Relaxed surfaces of GeSe2 (Fdd2)

Miller indices refer to the conventional cell with roughly a = 12.3 Å, b = 24.0 Å, c = 7.9 Å. A slab's termination, or an adsorbate's site, needn't be the most stable one. Unless it was free, the lattice is the bulk crystal's, which may come from another functional.

A (111) slab (18 Ge and 36 Se atoms), relaxed in r2SCAN+rVV10 with the first 24 atoms held:
54
Lattice="7.1523 0 0 -1.7932 12.2349 0 0 0 31.7382" pbc="T T F"
Ge 5.821 7.134 12.297
Se 0.267 5.447 12.793
Se 3.632 6.547 12.948
Se -0.558 9.141 13.262
Se 3.091 0.219 13.752
Se 6.667 0.391 13.797
Se 4.811 3.519 14.994
Ge 4.038 5.741 15.137
Ge 3.108 11.854 15.155
Ge 1.325 0.226 15.314
Ge 5.42 9.076 15.323
Se 3.091 9.516 15.455
Se 1.849 5.934 15.992
Se 5.637 6.969 16.396
Se 1.308 2.117 16.721
Se -0.479 10.538 16.711
Ge 3.637 2.565 16.823
Se 4.891 0.61 17.315
Ge 2.255 5.563 18.295
Se 3.854 3.876 18.791
Se 0.066 4.976 18.945
Se 3.028 7.57 19.259
Se 4.884 10.883 19.75
Se 1.308 11.055 19.795
Se 0.658 8.492 7.165
Se 2.467 9.947 7.414
Se 3.195 1.754 7.781
Se 6.799 1.782 7.758
Se 1.253 5.183 8.988
Ge 1.406 1.191 9.221
Ge 5.005 1.743 9.289
Ge 0.6 7.421 9.311
Ge 1.788 10.611 9.585
Se -0.502 11.146 9.802
Se 5.481 7.531 9.978
Se 4.943 3.656 10.665
Se 3.291 12.059 10.695
Ge 0.107 4.175 10.804
Se 1.978 8.598 10.837
Se 1.419 2.272 11.328
Se 1.264 1.87 20.807
Ge 0.454 4.049 21.06
Ge -0.462 10.263 21.149
Ge 1.836 7.519 21.324
Se -0.499 7.9 21.337
Ge 3.123 10.951 21.332
Se 5.64 4.337 22.246
Se 2.134 5.32 22.313
Se 4.998 0.706 22.61
Ge 0.213 1.042 22.778
Se 2.997 9.026 22.751
Se -0.529 11.204 23.308
Ge 0.043 4.723 24.155
Se 0.753 2.422 24.603
